Relaxed structures from a DFT study of gaseous SeH(iPr); name: hydrido(isopropyl)selenium

They can include metastable forms and fragments. An ion may have rearranged or come apart. Learned potentials proposed many of the starting structures.

The neutral form of SeH(iPr) (3 C, 8 H and 1 Se atoms, singlet), relaxed in ωB97X-D3(BJ):
12
pbc="F F F"
Se 1.804 0.732 -0.758
H 1.27 1.52 -1.87
C -1.002 0.787 -0.068
C 0.125 -0.196 -0.351
C 0.4 -1.112 0.835
H -1.926 0.243 0.158
H -1.191 1.437 -0.924
H -0.753 1.418 0.789
H -0.114 -0.799 -1.228
H 1.202 -1.821 0.617
H 0.687 -0.529 1.715
H -0.501 -1.68 1.085

The cation of SeH(iPr) (3 C, 8 H and 1 Se atoms, charge +1, doublet), relaxed in ωB97X-D3(BJ):
12
pbc="F F F"
Se 1.288 1.362 0.969
H 1.945 0.088 1.316
C 0.458 -0.19 -1.254
C -0.157 0.546 -0.066
C -0.974 -0.344 0.868
H 1.063 0.462 -1.887
H -0.366 -0.572 -1.862
H 1.059 -1.042 -0.929
H -0.733 1.415 -0.391
H -1.821 -0.728 0.293
H -1.373 0.2 1.725
H -0.39 -1.198 1.218

The anion of SeH(iPr) (3 C, 8 H and 1 Se atoms, charge -1, doublet), relaxed in ωB97X-D3(BJ):
12
pbc="F F F"
Se 2.11 0.63 2.361
H 1.454 1.728 1.636
C 0.628 -0.347 -1.224
C -0.661 0.216 -0.732
C -1.277 -0.37 0.491
H 0.948 0.112 -2.164
H 0.556 -1.432 -1.373
H 1.414 -0.186 -0.468
H -0.906 1.242 -0.99
H -1.403 -1.456 0.391
H -2.252 0.072 0.717
H -0.61 -0.21 1.354
